Relaxed structures from a DFT study of interstitial H in amorphous Ga-Zn oxide (Ga:Zn = 1:2)

They can include metastable forms and reference structures, such as a clean host or a free molecule. Learned potentials proposed many of the starting structures, and made any amorphous part.

A periodic cell (Ga24HO84Zn48, charge -1), relaxed in r2SCAN:
157
Lattice="12.6194 0 0 0 12.6194 0 0 0 12.6194" pbc="T T T"
O 3.064 0.189 0.048
Zn 1.977 1.877 0.096
Ga 9.913 0.631 0.225
O 3.244 3.289 0.227
O 8.469 12.148 0.2
O 6.756 9.434 0.345
Zn 11.846 10.459 0.305
Zn 3.404 7.26 0.402
O 1.683 8.391 0.408
Ga 2.431 11.053 0.406
O 11.771 3.835 0.916
Zn 7.6 7.679 0.935
Zn 4.776 0.521 1.018
Zn 8.397 10.431 1.025
O 2.128 5.88 1.133
O 9.42 8.594 1.071
Ga 5.074 9.728 1.113
Ga 5.957 3.623 1.433
O 0.768 1.414 1.518
O 11.718 7.137 1.56
Ga 3.067 4.437 1.686
Ga 1.019 7.254 1.704
O 10.22 1.48 1.815
O 4.846 5.036 1.894
O 4.424 8.175 1.934
Ga 11.872 2.316 1.964
O 5.167 11.366 2.048
O 5.349 2.008 2.057
O 11.849 9.976 2.107
Zn 11.336 5.253 2.164
O 2.15 11.096 2.193
Ga 10.747 8.571 2.439
O 7.451 3.812 2.483
O 7.315 6.934 2.693
Zn 1.661 0.416 2.809
O 8.008 10.343 2.898
O 2.741 3.476 3.177
Zn 5.353 6.397 3.181
Zn 6.75 11.819 3.192
O 7.924 0.648 3.257
Zn 0.619 10.572 3.323
Ga 7.987 5.3 3.416
O 9.792 5.355 3.395
O 1.553 7.475 3.451
Ga 9.673 1.176 3.634
Zn 4.177 2.275 3.621
Zn 3.837 11.326 3.624
O 12.598 5.097 3.687
Zn 3.362 8.244 3.728
Zn 8.023 8.512 3.698
O 3.361 0.561 3.806
Zn 7.248 2.338 3.763
O 11.799 2.511 3.772
Zn 0.997 3.451 3.99
O 9.998 8.799 4.087
O 10.559 12.296 4.099
Zn 9.425 10.828 4.174
O 0.885 12.287 4.428
Zn 10.699 4.001 4.471
O 3.358 9.881 4.75
O 9.104 2.585 4.794
O 6.693 5.339 4.784
Ga 0.685 6.425 4.77
O 4.389 6.937 4.829
O 6.606 8.747 4.915
O 0.47 9.54 4.88
O 5.71 2.171 5.013
O 5.785 11.697 5.025
Zn 2.165 0.681 5.499
Zn 11.889 12.337 5.465
O 1.564 2.547 5.615
Zn 11.432 8.955 5.613
Zn 6.159 7.068 5.736
O 11.901 7.11 5.774
O 1.877 5.565 5.885
Ga 1.932 9.827 5.914
Ga 6.689 10.281 5.856
O 8.451 10.827 5.875
Ga 5.41 0.606 6.016
Zn 6.059 3.881 5.982
O 11.051 4.053 6.407
Zn 3.287 6.769 6.496
Zn 12.491 2.761 6.62
Zn 2.529 3.909 6.578
O 11.22 10.698 6.593
O 3.704 0.652 6.739
Zn 9.274 3.188 6.739
O 11.991 0.966 6.894
O 2.115 8.307 6.98
O 4.398 3.63 7.129
Zn 11.257 5.894 7.066
O 1.646 11.202 7.115
O 7.539 3.991 7.263
Ga 9.535 10.716 7.349
O 7.206 7.105 7.37
O 6.417 9.879 7.635
O 6.188 0.497 7.722
Ga 7.828 5.561 8.149
Zn 12.582 11.019 8.072
Zn 2.967 12.022 8.147
O 1.086 3.303 8.205
O 3.98 6.321 8.241
Zn 4.071 2.057 8.255
O 9.67 5.764 8.273
O 9.364 9.122 8.268
Zn 10.868 0.687 8.361
Zn 7.938 0.765 8.393
Ga 0.967 7.996 8.362
Ga 7.57 8.619 8.379
O 9.514 2.168 8.45
O 0.095 6.34 8.484
O 9.364 12.121 8.477
Zn 4.974 4.76 8.648
Zn 5.852 11.381 8.736
O 12.316 9.224 8.759
Zn 1.075 1.68 9.277
Ga 0.662 4.757 9.262
O 2.886 0.998 9.377
O 12.486 12.56 9.382
O 4.057 11.201 9.527
O 6.58 5.51 9.631
Zn 10.706 8.651 9.668
O 4.684 3.215 9.943
Zn 3.032 6.663 9.858
O 2.089 8.368 9.94
Ga 10.339 5.443 9.959
H 7.695 8.315 9.964
Ga 9.141 2.558 10.209
O 11.743 4.286 10.189
O 7.074 11.162 10.182
O 7.502 1.672 10.266
O 5.3 8.481 10.267
O 2.024 5.091 10.363
Zn 3.689 9.503 10.373
O 9.049 4.311 10.655
O 10.237 7.049 10.741
Zn 3.823 0.053 10.842
Ga 5.785 6.82 10.777
Ga 5.925 2.391 11.005
Zn 6.748 9.531 11.002
Ga 0.051 12.557 11.217
O 0.616 1.745 11.265
Zn 3.479 4.274 11.255
Zn 0.859 8.945 11.329
Zn 7.266 12.542 11.406
O 10.225 1.867 11.493
Zn 7.553 4.949 11.535
O 4.183 6.227 11.504
O 11.575 9.173 11.522
O 5.474 0.752 11.736
Zn 11.792 3.125 11.744
O 1.058 11.038 11.778
O 7.099 6.677 12.063
O 6.455 3.578 12.289
O 3.872 10.09 12.344
Zn 10.707 7.695 12.433
O 11.34 12.2 12.399

A periodic cell (Ga24HO84Zn48, charge -1), relaxed in HSE06:
157
Lattice="12.6194 0 0 0 12.6194 0 0 0 12.6194" pbc="T T T"
O 3.064 0.199 0.035
Zn 1.968 1.877 0.097
Ga 9.913 0.634 0.227
O 3.225 3.298 0.228
O 8.478 12.148 0.194
O 6.746 9.438 0.348
Zn 11.852 10.473 0.296
Zn 3.406 7.255 0.418
O 1.676 8.374 0.406
Ga 2.429 11.074 0.394
O 11.75 3.835 0.921
Zn 7.578 7.677 0.939
Zn 4.784 0.515 1.002
Zn 8.383 10.432 1.028
O 2.133 5.878 1.15
O 9.412 8.591 1.072
Ga 5.059 9.74 1.097
Ga 5.958 3.615 1.429
O 0.765 1.433 1.526
O 11.721 7.144 1.566
Ga 3.068 4.433 1.691
Ga 1.023 7.251 1.711
O 10.225 1.472 1.82
O 4.848 5.02 1.903
O 4.407 8.206 1.914
O 5.34 2.009 2.043
Ga 11.866 2.323 1.967
O 5.159 11.37 2.039
O 11.833 9.988 2.098
Zn 11.347 5.261 2.175
O 2.133 11.109 2.176
Ga 10.745 8.579 2.426
O 7.444 3.81 2.483
O 7.323 6.921 2.697
Zn 1.641 0.414 2.813
O 8.007 10.343 2.901
O 7.907 0.646 3.23
O 2.755 3.486 3.187
Zn 6.739 11.806 3.207
Zn 5.37 6.281 3.269
Zn 0.608 10.57 3.318
Ga 7.997 5.294 3.404
O 9.793 5.329 3.398
O 1.562 7.479 3.451
Ga 9.647 1.156 3.62
Zn 4.178 2.259 3.609
Zn 3.799 11.32 3.589
O 12.613 5.113 3.684
Zn 3.393 8.237 3.713
Zn 8.022 8.508 3.688
O 3.349 0.558 3.805
Zn 7.248 2.332 3.761
O 11.824 2.528 3.766
Zn 1.008 3.468 3.994
O 10.003 8.796 4.074
O 10.541 12.296 4.101
Zn 9.424 10.815 4.183
O 0.878 12.284 4.43
Zn 10.697 3.977 4.472
O 3.349 9.881 4.734
O 9.104 2.562 4.787
O 6.681 5.332 4.765
Ga 0.694 6.434 4.769
O 4.402 6.943 4.851
O 6.632 8.748 4.93
O 0.472 9.541 4.877
O 5.714 2.163 5.014
O 5.802 11.694 5.038
Zn 2.165 0.692 5.49
Zn 11.878 12.342 5.46
O 1.561 2.554 5.624
Zn 11.436 8.949 5.601
Zn 6.177 7.081 5.748
O 11.909 7.106 5.774
O 1.887 5.573 5.879
Ga 1.933 9.826 5.904
Ga 6.7 10.28 5.862
O 8.456 10.824 5.884
Ga 5.414 0.599 6.015
Zn 6.058 3.867 5.989
O 11.047 4.052 6.405
Zn 3.28 6.782 6.511
Zn 12.491 2.756 6.63
Zn 2.521 3.918 6.583
O 11.219 10.693 6.595
O 3.712 0.655 6.732
Zn 9.279 3.185 6.739
O 11.961 0.97 6.888
O 2.109 8.318 6.982
O 4.395 3.632 7.134
Zn 11.261 5.892 7.065
O 1.655 11.195 7.112
O 7.546 4.007 7.248
O 7.22 7.101 7.38
Ga 9.541 10.715 7.353
O 6.423 9.869 7.634
O 6.191 0.491 7.718
Zn 12.591 11.016 8.065
Zn 2.976 12.027 8.133
O 1.071 3.308 8.217
Ga 7.835 5.56 8.156
O 3.987 6.323 8.248
Zn 4.083 2.052 8.253
O 9.672 5.761 8.281
O 9.362 9.13 8.276
Zn 10.86 0.683 8.367
Zn 7.938 0.765 8.399
Ga 0.966 8.002 8.364
Ga 7.578 8.618 8.378
O 9.503 2.167 8.458
O 0.108 6.342 8.48
O 9.36 12.117 8.474
Zn 4.97 4.758 8.656
Zn 5.86 11.368 8.735
O 12.321 9.225 8.765
Zn 1.087 1.686 9.292
Ga 0.659 4.765 9.271
O 2.891 0.998 9.369
O 12.485 12.565 9.379
O 4.061 11.202 9.512
O 6.584 5.51 9.629
Zn 10.709 8.658 9.674
Zn 3.034 6.665 9.865
O 2.089 8.368 9.936
O 4.691 3.213 9.952
Ga 10.335 5.448 9.965
H 7.697 8.296 9.963
Ga 9.137 2.561 10.213
O 11.746 4.308 10.203
O 7.074 11.159 10.186
O 7.503 1.677 10.27
O 5.302 8.478 10.273
O 2.032 5.088 10.353
Zn 3.694 9.506 10.36
O 9.048 4.313 10.652
O 10.248 7.05 10.742
Zn 3.83 0.049 10.831
Ga 5.789 6.82 10.774
Ga 5.929 2.39 11.008
Zn 6.748 9.528 11.004
Ga 0.042 12.561 11.209
O 0.607 1.744 11.267
Zn 3.482 4.283 11.262
Zn 0.864 8.939 11.336
Zn 7.275 12.543 11.4
O 10.211 1.877 11.502
Zn 7.552 4.949 11.537
O 4.191 6.231 11.504
O 11.579 9.173 11.527
O 5.48 0.752 11.727
Zn 11.781 3.133 11.746
O 1.049 11.05 11.783
O 7.105 6.682 12.052
O 6.456 3.576 12.289
O 3.863 10.114 12.331
Zn 10.703 7.706 12.434
O 11.332 12.208 12.385

A periodic cell (Ga24HO84Zn48, charge -1), relaxed in r2SCAN:
157
Lattice="12.6194 0 0 0 12.6194 0 0 0 12.6194" pbc="T T T"
O 3.111 12.568 0.129
Ga 10.059 0.695 0.262
Zn 2.061 1.654 0.286
O 3.139 3.275 0.258
Zn 3.556 7.575 0.345
Zn 10.849 10.378 0.338
O 8.228 0.417 0.4
O 1.77 8.597 0.391
Ga 2.489 10.71 0.388
O 6.792 9.398 0.512
Zn 4.768 0.496 1.009
O 12.008 3.713 1.014
Zn 7.604 7.604 0.954
Zn 8.564 10.28 0.974
O 2.34 6.048 1.073
O 9.467 8.001 1.239
H 7.986 0.614 1.362
Ga 6.02 3.626 1.418
Ga 5.217 9.735 1.431
O 11.895 6.984 1.495
Ga 1.119 7.301 1.598
Ga 3.133 4.522 1.656
O 0.957 1.232 1.804
O 10.4 1.46 1.898
O 4.919 5.038 1.881
O 5.377 2.002 2.012
O 11.791 9.714 1.986
Ga 12.082 2.208 2.083
O 4.457 8.197 2.145
Zn 11.442 5.174 2.169
O 2.169 10.846 2.211
O 5.247 11.428 2.202
O 7.503 3.811 2.486
Ga 10.765 8.31 2.497
O 7.281 6.922 2.767
O 8.107 10.337 2.912
O 7.986 0.705 3.007
Zn 0.753 9.824 3.031
Zn 1.636 12.575 3.014
Zn 5.326 6.497 3.121
O 2.832 3.644 3.224
Zn 6.894 11.804 3.251
Ga 8.025 5.315 3.419
O 9.851 5.29 3.389
O 1.519 7.722 3.389
Zn 4.193 2.303 3.523
Ga 9.727 1.105 3.634
O 0.072 5.226 3.716
Zn 8.028 8.508 3.693
O 3.377 0.606 3.822
Zn 7.318 2.352 3.772
Zn 4.069 11.428 3.848
O 11.964 2.546 3.871
Zn 3.403 8.355 3.89
Zn 1.06 3.577 3.981
O 10.025 8.693 4.155
Zn 9.549 10.717 4.209
O 10.619 12.258 4.184
Zn 10.696 3.919 4.465
O 9.142 2.474 4.803
Ga 0.722 6.591 4.754
O 6.813 5.336 4.853
O 4.426 6.972 4.864
O 6.581 8.794 4.893
O 0.365 9.644 4.876
O 3.342 10.016 4.887
O 1.197 12.134 4.944
O 5.77 2.212 4.996
O 5.842 11.789 5.042
Zn 2.278 1.023 5.467
Zn 11.943 12.289 5.555
O 1.648 2.808 5.681
Zn 6.236 7.066 5.705
Zn 11.385 8.99 5.698
Ga 1.76 10.363 5.774
O 1.966 5.849 5.885
O 12.041 7.205 5.945
Ga 6.697 10.31 5.857
O 8.477 10.782 5.911
Zn 6.152 3.904 6.005
Ga 5.478 0.708 6.067
Zn 2.797 4.22 6.246
O 11.084 4.004 6.383
Zn 3.359 7.051 6.569
Zn 12.582 2.779 6.728
O 11.145 10.695 6.713
O 3.757 0.871 6.773
Zn 9.332 3.162 6.776
O 12.054 0.969 6.943
Zn 11.263 5.827 7.02
O 4.451 3.807 7.122
O 2.127 8.522 7.119
O 7.62 3.966 7.282
O 7.211 7.11 7.399
Ga 9.44 10.66 7.478
O 1.668 11.039 7.525
O 6.242 9.944 7.588
O 6.272 0.469 7.709
Ga 7.89 5.56 8.148
Zn 2.943 12.316 8.098
Ga 0.731 7.859 8.197
Zn 3.886 2.318 8.307
O 9.731 5.711 8.283
O 4.126 6.596 8.275
Zn 12.454 10.909 8.267
Zn 10.895 0.64 8.383
Zn 7.977 0.801 8.418
O 1.032 3.161 8.386
O 0.053 6.165 8.438
Ga 7.259 8.649 8.448
O 9.575 2.144 8.477
O 9.039 9.18 8.545
O 12.043 9.052 8.633
O 9.355 12.107 8.567
Zn 4.987 4.953 8.667
Zn 2.818 9.65 8.681
Zn 5.796 11.44 8.752
Ga 0.729 4.7 9.323
Zn 1.009 1.572 9.443
O 3.932 11.092 9.353
O 2.911 1.077 9.471
O 12.434 12.48 9.5
O 6.679 5.464 9.637
O 1.821 8.343 9.79
Zn 10.522 8.645 9.781
O 4.671 3.336 9.918
Zn 3.085 6.878 9.883
Ga 10.421 5.413 9.976
O 6.353 8.45 10.034
Ga 9.187 2.512 10.242
O 2.211 5.168 10.22
O 7.502 1.7 10.254
O 11.872 4.359 10.387
O 6.771 11.226 10.375
O 9.149 4.258 10.678
Ga 6.013 6.84 10.78
O 10.155 6.989 10.774
Ga 5.888 2.414 10.95
Zn 3.731 12.48 10.852
Zn 3.326 4.091 11.216
Zn 0.772 9.067 11.294
Zn 5.914 9.844 11.333
Ga 0.138 12.39 11.338
O 0.694 1.602 11.442
O 4.301 6.718 11.402
Zn 7.181 0.012 11.475
O 10.352 1.836 11.463
O 11.49 9.175 11.523
Zn 7.663 4.853 11.571
O 1.334 10.988 11.553
O 5.333 0.814 11.67
Zn 11.91 3.058 11.818
O 7.077 6.477 12.213
O 6.455 3.54 12.267
Zn 10.768 7.576 12.452
O 4.171 9.915 12.495
O 11.443 12.173 12.558

A periodic cell (Ga24HO84Zn48, charge -1), relaxed in HSE06:
157
Lattice="12.6194 0 0 0 12.6194 0 0 0 12.6194" pbc="T T T"
O 3.111 12.589 0.122
Ga 10.057 0.69 0.258
Zn 2.045 1.663 0.29
O 3.125 3.283 0.261
Zn 10.843 10.393 0.324
O 8.223 0.469 0.386
Zn 3.544 7.569 0.356
O 1.77 8.582 0.408
Ga 2.497 10.741 0.39
O 6.777 9.389 0.522
Zn 4.777 0.493 0.999
O 11.978 3.706 1.014
Zn 7.604 7.6 0.953
Zn 8.554 10.297 0.973
O 2.341 6.041 1.092
O 9.468 7.96 1.246
H 7.986 0.634 1.348
Ga 6.016 3.63 1.421
Ga 5.204 9.738 1.426
O 11.896 6.985 1.499
Ga 1.116 7.287 1.606
Ga 3.134 4.516 1.663
O 0.95 1.251 1.812
O 10.402 1.442 1.898
O 4.915 5.033 1.89
O 5.368 2.009 2.002
O 11.792 9.711 1.972
Ga 12.067 2.211 2.082
O 4.455 8.207 2.148
Zn 11.437 5.178 2.175
O 2.156 10.863 2.202
O 5.245 11.425 2.201
O 7.491 3.814 2.488
Ga 10.764 8.32 2.479
O 7.279 6.916 2.77
O 8.095 10.331 2.919
O 7.977 0.7 2.993
Zn 0.752 9.815 3.013
Zn 1.637 12.588 3.008
Zn 5.323 6.506 3.122
O 2.839 3.639 3.228
Zn 6.892 11.797 3.252
Ga 8.022 5.313 3.418
O 9.841 5.265 3.39
O 1.515 7.729 3.388
Zn 4.199 2.297 3.519
Ga 9.712 1.091 3.621
O 0.1 5.233 3.685
Zn 8.036 8.504 3.69
O 3.374 0.608 3.829
Zn 7.323 2.347 3.765
O 11.965 2.557 3.861
Zn 3.398 8.356 3.897
Zn 4.078 11.437 3.85
Zn 1.061 3.581 3.983
O 10.033 8.696 4.138
Zn 9.545 10.709 4.205
O 10.603 12.258 4.184
Zn 10.674 3.892 4.467
Ga 0.724 6.584 4.744
O 9.139 2.453 4.798
O 6.822 5.329 4.856
O 4.434 6.987 4.872
O 6.608 8.786 4.91
O 0.37 9.662 4.867
O 3.328 10.03 4.877
O 1.186 12.159 4.94
O 5.782 2.2 5.001
O 5.85 11.779 5.049
Zn 2.286 1.035 5.469
Zn 11.926 12.299 5.553
O 1.641 2.812 5.69
Zn 6.252 7.06 5.705
Zn 11.404 8.98 5.683
Ga 1.75 10.413 5.743
O 1.98 5.85 5.861
O 12.018 7.181 5.898
Ga 6.712 10.303 5.861
O 8.483 10.782 5.914
Zn 6.16 3.894 6.006
Ga 5.488 0.697 6.067
Zn 2.799 4.22 6.237
O 11.074 4.007 6.38
Zn 3.352 7.05 6.58
Zn 12.57 2.776 6.736
O 11.148 10.685 6.712
O 3.769 0.861 6.768
Zn 9.335 3.161 6.788
O 12.028 0.971 6.943
Zn 11.264 5.831 7.021
O 4.452 3.801 7.12
O 2.127 8.505 7.149
O 7.622 3.969 7.285
O 7.218 7.102 7.409
Ga 9.448 10.656 7.474
O 1.679 11.038 7.505
O 6.258 9.935 7.586
O 6.275 0.457 7.706
Zn 2.956 12.308 8.095
Ga 7.893 5.556 8.154
Ga 0.747 7.865 8.24
Zn 3.916 2.301 8.302
O 9.73 5.702 8.291
O 4.122 6.581 8.284
Zn 12.468 10.905 8.253
Zn 10.889 0.634 8.397
Zn 7.977 0.796 8.424
O 0.988 3.169 8.405
O 0.067 6.17 8.427
Ga 7.272 8.643 8.446
O 9.565 2.138 8.487
O 9.044 9.182 8.54
O 12.054 9.053 8.639
O 9.352 12.098 8.559
Zn 4.989 4.942 8.667
Zn 2.823 9.643 8.671
Zn 5.805 11.419 8.754
Ga 0.715 4.711 9.333
O 3.934 11.092 9.343
Zn 1.015 1.577 9.449
O 2.912 1.075 9.458
O 12.439 12.478 9.497
O 6.678 5.462 9.636
O 1.833 8.347 9.813
Zn 10.529 8.651 9.785
O 4.674 3.323 9.924
Zn 3.086 6.866 9.895
Ga 10.407 5.417 9.987
O 6.37 8.443 10.03
Ga 9.182 2.513 10.247
O 2.201 5.161 10.227
O 7.498 1.709 10.255
O 11.867 4.39 10.407
O 6.768 11.228 10.384
O 9.145 4.255 10.683
Ga 6.019 6.84 10.776
O 10.159 6.993 10.771
Zn 3.734 12.486 10.845
Ga 5.891 2.414 10.959
Zn 3.318 4.074 11.209
Zn 0.785 9.072 11.325
Zn 5.947 9.828 11.341
Ga 0.139 12.394 11.332
O 0.689 1.604 11.439
O 4.313 6.745 11.405
Zn 7.187 0.021 11.467
O 10.345 1.837 11.462
O 11.499 9.172 11.524
Zn 7.657 4.848 11.578
O 1.335 10.999 11.567
O 5.337 0.815 11.666
Zn 11.896 3.065 11.816
O 7.088 6.483 12.2
O 6.444 3.543 12.271
Zn 10.763 7.587 12.45
O 4.166 9.943 12.5
O 11.447 12.187 12.545

A periodic cell (Ga24HO84Zn48, charge -1), relaxed in r2SCAN:
157
Lattice="12.6194 0 0 0 12.6194 0 0 0 12.6194" pbc="T T T"
O 3.054 12.539 0.093
Ga 9.886 0.535 0.35
Zn 1.987 1.615 0.326
O 3.1 3.212 0.27
Zn 11.864 10.191 0.289
Zn 3.588 7.489 0.414
O 6.775 9.334 0.369
Ga 2.487 10.671 0.422
O 8.268 12.264 0.4
O 1.852 8.559 0.503
Zn 8.662 10.154 0.466
Zn 7.781 7.608 0.84
Zn 4.718 0.454 1.008
O 9.609 8.321 0.976
O 11.953 3.681 1.066
O 2.325 5.987 1.108
Ga 5.26 9.703 1.367
Ga 6.027 3.58 1.464
O 11.9 7.021 1.61
Ga 3.128 4.46 1.674
Ga 1.141 7.254 1.677
O 0.844 1.127 1.797
O 10.299 1.383 1.924
O 4.913 4.995 1.908
O 5.371 1.948 2.011
Ga 11.986 2.143 2.09
O 4.511 8.184 2.15
O 5.364 11.412 2.124
Zn 11.447 5.183 2.195
O 11.878 9.829 2.154
O 2.22 10.83 2.244
Zn 7.277 11.933 2.322
Ga 10.779 8.396 2.422
O 7.501 3.76 2.536
O 8.373 10.328 2.52
O 7.385 6.942 2.647
Zn 1.626 12.539 3.036
Zn 5.388 6.477 3.128
Zn 0.9 9.753 3.146
O 2.797 3.569 3.223
O 8.017 0.6 3.434
Ga 8.037 5.321 3.381
O 9.853 5.293 3.389
Zn 4.206 2.271 3.543
O 1.554 7.688 3.451
Zn 8.029 8.627 3.52
O 3.354 0.584 3.805
Ga 9.765 1.132 3.763
O 0.065 5.193 3.759
Zn 7.325 2.31 3.857
O 11.896 2.515 3.874
Zn 3.452 8.379 3.914
Zn 4.225 11.46 3.866
Zn 1.023 3.526 3.984
Zn 9.531 10.801 4.039
O 10.013 8.716 4.07
O 10.698 12.268 4.209
Zn 10.709 3.964 4.516
O 6.733 5.413 4.739
O 6.583 8.88 4.725
Ga 0.693 6.571 4.807
O 9.172 2.547 4.878
O 4.409 7.001 4.908
O 3.333 10.047 4.882
O 5.715 2.27 5.024
O 0.41 9.593 4.961
O 1.198 12.128 4.986
O 5.702 11.845 5.149
Zn 2.278 1.033 5.461
Zn 6.232 7.173 5.625
Zn 11.344 8.975 5.609
Zn 11.955 12.249 5.62
O 1.606 2.804 5.705
Ga 6.678 10.401 5.718
Ga 1.776 10.408 5.812
O 8.478 10.801 5.754
O 1.943 5.842 5.935
O 11.952 7.179 5.925
Zn 6.114 3.99 5.964
Ga 5.44 0.759 6.106
Zn 2.767 4.205 6.277
O 11.082 4.028 6.447
Zn 3.303 7.059 6.629
O 11.156 10.625 6.747
O 3.704 0.914 6.817
Zn 12.557 2.777 6.779
Zn 9.323 3.173 6.818
O 12.041 0.959 6.989
O 4.437 3.827 7.141
Zn 11.223 5.855 7.087
O 7.605 4.024 7.223
O 7.126 7.097 7.338
O 2.047 8.491 7.275
Ga 9.39 10.667 7.34
O 6.19 9.986 7.454
O 1.628 11.035 7.581
O 6.193 0.581 7.788
Ga 7.859 5.592 8.13
Zn 2.893 12.332 8.124
Zn 3.911 2.301 8.331
O 4.086 6.598 8.331
Ga 7.142 8.669 8.327
O 8.925 9.162 8.329
Zn 12.403 10.88 8.332
Zn 10.84 0.622 8.386
Zn 7.934 0.823 8.449
O 9.684 5.765 8.359
Ga 0.645 7.912 8.405
O 9.545 2.15 8.541
O 0.974 3.166 8.45
O 12.613 6.195 8.527
O 9.288 12.096 8.463
Zn 4.967 4.957 8.677
Zn 2.795 9.636 8.739
Zn 5.767 11.445 8.673
O 11.971 9.102 8.977
Ga 0.673 4.706 9.386
O 3.915 11.091 9.369
O 2.872 1.082 9.517
Zn 0.966 1.565 9.493
O 6.664 5.466 9.627
O 12.373 12.48 9.55
Zn 10.175 8.768 9.801
O 4.667 3.308 9.947
Zn 3.065 6.856 9.944
O 1.81 8.344 9.934
O 6.263 8.458 9.929
Ga 10.395 5.481 10.056
O 7.503 1.68 10.326
Ga 9.183 2.513 10.314
O 2.169 5.154 10.281
O 6.783 11.2 10.279
O 11.815 4.358 10.448
H 8.666 10.447 10.656
O 9.16 4.265 10.753
Ga 6.012 6.872 10.759
O 10.247 7.089 10.831
Zn 3.746 12.485 10.852
Ga 5.871 2.378 10.989
Zn 3.276 4.015 11.216
Zn 5.834 9.853 11.239
O 9.302 9.95 11.201
O 4.32 6.718 11.432
Zn 0.673 8.833 11.431
Ga 12.592 12.426 11.395
O 0.581 1.588 11.499
Zn 7.594 4.823 11.546
Zn 7.198 12.577 11.462
O 10.234 1.764 11.605
O 5.351 0.757 11.692
O 1.032 10.909 11.839
Zn 11.787 3.051 11.878
O 7.12 6.497 12.15
O 6.441 3.506 12.302
Zn 11.112 7.918 12.287
O 4.165 9.951 12.464
O 11.241 11.979 12.542

A periodic cell (Ga24HO84Zn48, charge -1), relaxed in HSE06:
157
Lattice="12.6194 0 0 0 12.6194 0 0 0 12.6194" pbc="T T T"
O 3.051 12.558 0.088
Zn 1.969 1.622 0.326
O 3.081 3.221 0.274
Zn 11.874 10.203 0.29
Ga 9.888 0.536 0.35
Zn 3.58 7.478 0.426
O 6.765 9.334 0.373
Ga 2.487 10.697 0.421
O 8.276 12.263 0.394
O 1.853 8.55 0.514
Zn 8.66 10.145 0.462
Zn 7.763 7.602 0.844
Zn 4.723 0.45 1.003
O 9.597 8.313 0.983
O 11.928 3.679 1.069
O 2.322 5.985 1.127
Ga 5.249 9.71 1.359
Ga 6.021 3.584 1.465
O 11.895 7.026 1.617
Ga 3.125 4.456 1.68
Ga 1.134 7.25 1.681
O 0.84 1.151 1.809
O 10.298 1.376 1.926
O 4.908 4.993 1.909
O 5.361 1.958 2
Ga 11.975 2.15 2.094
O 4.514 8.195 2.146
O 5.367 11.412 2.12
Zn 11.442 5.187 2.204
O 11.866 9.833 2.151
O 2.198 10.844 2.231
Zn 7.288 11.919 2.312
Ga 10.775 8.403 2.414
O 7.49 3.764 2.536
O 8.377 10.32 2.521
O 7.383 6.935 2.651
Zn 1.63 12.549 3.031
Zn 5.384 6.477 3.134
Zn 0.89 9.749 3.135
O 2.805 3.572 3.23
O 8.011 0.599 3.418
Ga 8.032 5.317 3.382
O 9.842 5.273 3.392
O 1.547 7.7 3.448
Zn 4.21 2.269 3.538
Zn 8.039 8.621 3.523
O 0.088 5.205 3.738
O 3.356 0.588 3.81
Ga 9.751 1.121 3.757
Zn 7.325 2.304 3.848
O 11.897 2.531 3.868
Zn 3.453 8.382 3.914
Zn 4.241 11.472 3.872
Zn 1.024 3.535 3.99
Zn 9.535 10.793 4.042
O 10.021 8.713 4.063
O 10.687 12.27 4.206
Zn 10.688 3.942 4.519
O 6.737 5.409 4.742
O 6.606 8.877 4.737
Ga 0.701 6.569 4.801
O 9.166 2.528 4.878
O 4.42 7.016 4.911
O 3.324 10.061 4.864
O 5.723 2.261 5.028
O 0.415 9.614 4.957
O 1.191 12.152 4.982
O 5.713 11.838 5.16
Zn 2.286 1.045 5.462
Zn 6.247 7.173 5.626
Zn 11.362 8.967 5.604
Zn 11.944 12.258 5.615
O 1.6 2.808 5.714
Ga 6.69 10.397 5.722
Ga 1.774 10.448 5.784
O 8.484 10.798 5.757
O 1.962 5.845 5.912
O 11.952 7.166 5.903
Zn 6.12 3.981 5.966
Ga 5.448 0.752 6.106
Zn 2.769 4.205 6.271
O 11.073 4.032 6.443
Zn 3.301 7.058 6.641
O 11.156 10.622 6.748
O 3.714 0.903 6.813
Zn 12.547 2.773 6.786
Zn 9.325 3.174 6.825
O 12.012 0.961 6.986
O 4.436 3.817 7.142
Zn 11.229 5.857 7.087
O 7.607 4.029 7.224
O 7.134 7.095 7.345
O 2.049 8.473 7.296
Ga 9.396 10.664 7.337
O 6.205 9.98 7.453
O 1.643 11.032 7.562
O 6.193 0.576 7.787
Ga 7.862 5.591 8.131
Zn 2.909 12.323 8.123
Zn 3.939 2.282 8.33
O 4.085 6.579 8.339
Ga 7.154 8.666 8.325
O 8.931 9.163 8.326
Zn 12.419 10.875 8.317
Zn 10.832 0.616 8.395
O 9.683 5.755 8.362
Ga 0.656 7.909 8.426
Zn 7.932 0.822 8.453
O 0.93 3.168 8.47
O 0.005 6.194 8.52
O 9.28 12.092 8.451
O 9.535 2.146 8.55
Zn 4.97 4.943 8.676
Zn 2.798 9.631 8.733
Zn 5.777 11.432 8.675
O 11.987 9.105 8.975
Ga 0.659 4.711 9.398
O 3.919 11.09 9.364
O 2.873 1.079 9.507
Zn 0.971 1.565 9.501
O 12.373 12.478 9.546
O 6.663 5.465 9.622
Zn 10.188 8.78 9.8
O 1.824 8.339 9.941
O 6.269 8.454 9.921
O 4.672 3.293 9.958
Zn 3.066 6.837 9.952
Ga 10.382 5.484 10.06
O 7.501 1.684 10.333
Ga 9.177 2.513 10.318
O 2.16 5.142 10.288
O 6.784 11.197 10.286
O 11.809 4.384 10.468
Ga 6.014 6.872 10.748
H 8.662 10.443 10.658
O 9.155 4.262 10.753
O 10.253 7.094 10.817
Zn 3.749 12.489 10.848
Ga 5.875 2.374 11
Zn 3.274 4.001 11.212
Zn 5.845 9.842 11.239
O 9.305 9.957 11.198
O 4.331 6.737 11.435
Zn 0.696 8.827 11.442
Ga 12.586 12.426 11.386
O 0.569 1.585 11.497
Zn 7.588 4.822 11.544
Zn 7.203 12.579 11.457
O 10.221 1.77 11.611
O 5.358 0.755 11.692
O 1.031 10.921 11.846
Zn 11.773 3.06 11.88
O 7.138 6.507 12.125
O 6.439 3.507 12.306
Zn 11.099 7.9 12.295
O 4.159 9.98 12.466
O 11.238 11.987 12.53
